Relaxed structures from a DFT study of Mo at the (11-21)[1-100] symmetric tilt grain boundary in hcp Ru

They can include metastable forms and reference structures, such as a clean host or a free molecule. Learned potentials proposed many of the starting structures, and made any amorphous part.

A slab (MoRu159, net moment 0.6 μB), relaxed in r2SCAN with the first 28 atoms held:
160
Lattice="9.3673 0 0 -4.6836 8.9433 0 0 0 37.85" pbc="T T F"
Ru 1.324 0.808 16.659
Ru 6.008 0.808 16.659
Ru -1.018 5.279 16.659
Ru 3.666 5.279 16.659
Ru -0.171 2.824 17.26
Ru 4.512 2.824 17.26
Ru -2.513 7.295 17.26
Ru 2.17 7.295 17.26
Ru 3.639 0.375 17.881
Ru 8.323 0.375 17.881
Ru 1.298 4.847 17.881
Ru 5.981 4.847 17.881
Ru 2.342 2.521 18.608
Ru 7.025 2.521 18.608
Ru 0 6.993 18.608
Ru 4.683 6.993 18.608
Ru 1.017 0.392 19.326
Ru 5.701 0.392 19.326
Ru -1.324 4.863 19.326
Ru 3.359 4.863 19.326
Ru 0.151 2.844 19.934
Ru 4.834 2.844 19.934
Ru -2.191 7.316 19.934
Ru 2.492 7.316 19.934
Ru 3.34 0.829 20.549
Ru 8.024 0.829 20.549
Ru 0.998 5.301 20.549
Ru 5.682 5.301 20.549
Ru 1.371 4.048 6.491
Ru 6.055 4.048 6.491
Ru -0.971 8.52 6.491
Ru 3.713 8.52 6.491
Ru 2.156 1.632 7.057
Ru 6.84 1.631 7.057
Ru -0.186 6.103 7.057
Ru 4.498 6.103 7.057
Ru -0.954 3.68 7.615
Ru 3.73 3.68 7.615
Ru -3.296 8.151 7.615
Ru 1.388 8.152 7.615
Ru -0.177 1.22 8.223
Ru 4.507 1.22 8.223
Ru -2.519 5.691 8.223
Ru 2.165 5.691 8.223
Ru 1.351 3.26 8.921
Ru 6.035 3.26 8.921
Ru -0.991 7.732 8.921
Ru 3.693 7.732 8.921
Ru 2.139 0.818 9.547
Ru 6.823 0.818 9.547
Ru -0.202 5.289 9.547
Ru 4.481 5.289 9.547
Ru -0.976 2.84 10.2
Ru 3.707 2.84 10.2
Ru -3.318 7.311 10.2
Ru 1.366 7.312 10.2
Ru -0.197 0.406 10.841
Ru 4.487 0.406 10.841
Ru -2.538 4.878 10.841
Ru 2.145 4.878 10.841
Ru 1.364 2.434 11.499
Ru 6.047 2.434 11.499
Ru -0.978 6.906 11.499
Ru 3.706 6.906 11.499
Ru -0.194 4.467 12.131
Ru 4.49 4.467 12.131
Ru -2.536 8.939 12.131
Ru 2.148 8.939 12.131
Ru -0.981 2.031 12.766
Ru 3.703 2.031 12.766
Ru -3.322 6.503 12.766
Ru 1.361 6.503 12.766
Ru 2.146 4.062 13.412
Ru 6.83 4.063 13.412
Ru -0.196 8.534 13.412
Ru 4.488 8.534 13.412
Ru 1.364 1.619 14.065
Ru 6.048 1.619 14.065
Ru -0.978 6.091 14.065
Ru 3.706 6.091 14.066
Ru -0.199 3.651 14.716
Ru 4.484 3.65 14.716
Ru -2.541 8.122 14.716
Ru 2.143 8.122 14.716
Ru 3.701 1.198 15.355
Ru 8.385 1.198 15.355
Ru 1.359 5.67 15.354
Ru 6.043 5.67 15.354
Ru 2.178 3.226 15.995
Ru 6.861 3.226 15.995
Ru -0.164 7.698 15.995
Ru 4.519 7.698 15.995
Ru 2.49 3.248 21.213
Ru 7.174 3.247 21.212
Ru 0.148 7.719 21.212
Ru 4.831 7.719 21.212
Ru 0.962 1.222 21.851
Ru 5.646 1.222 21.85
Ru -1.381 5.694 21.85
Ru 3.303 5.692 21.85
Ru 0.177 3.671 22.488
Ru 4.861 3.672 22.487
Ru -2.163 8.145 22.49
Ru 2.519 8.143 22.486
Ru 3.3 1.641 23.14
Ru 7.982 1.64 23.141
Ru 0.957 6.111 23.142
Ru 5.64 6.111 23.143
Ru 2.517 4.08 23.789
Ru 7.2 4.081 23.789
Ru 0.175 8.553 23.789
Ru 4.858 8.552 23.788
Ru 0.957 2.052 24.436
Ru 5.64 2.054 24.437
Ru -1.383 6.521 24.434
Ru 3.299 6.526 24.432
Ru 2.517 0.017 25.066
Ru 7.197 0.019 25.074
Ru 0.173 4.492 25.078
Ru 4.855 4.493 25.077
Ru 3.3 2.455 25.72
Ru 7.985 2.456 25.714
Ru 0.957 6.926 25.72
Ru 5.642 6.929 25.714
Ru 0.176 0.424 26.354
Ru 4.862 0.423 26.354
Ru -2.164 4.893 26.352
Ru 2.515 4.898 26.352
Ru 0.955 2.866 27.015
Ru 5.64 2.872 27.008
Ru -1.386 7.34 27.008
Ru 3.297 7.335 27.009
Ru 2.507 0.831 27.645
Ru 7.206 0.824 27.649
Ru 0.179 5.3 27.653
Ru 4.862 5.317 27.652
Ru -1.389 3.279 28.303
Ru 3.293 3.264 28.312
Ru 0.951 7.749 28.306
Ru -3.729 7.751 28.303
Ru 0.16 1.243 28.918
Ru 4.873 1.254 28.925
Ru -2.186 5.71 28.926
Ru 2.503 5.709 28.933
Ru 0.969 3.673 29.638
Ru 5.655 3.674 29.63
Ru -1.372 8.161 29.622
Ru 3.306 8.153 29.619
Ru 7.232 1.672 30.233
Ru 0.196 6.146 30.245
Ru 4.892 6.153 30.221
Mo 2.582 1.667 30.277
Ru -1.375 4.106 30.792
Ru 3.339 4.109 30.815
Ru -3.736 8.577 30.809
Ru 0.959 8.572 30.798
Ru 0.173 2.001 31.381
Ru 4.852 2.043 31.379
Ru -2.155 6.528 31.351
Ru 2.52 6.519 31.355
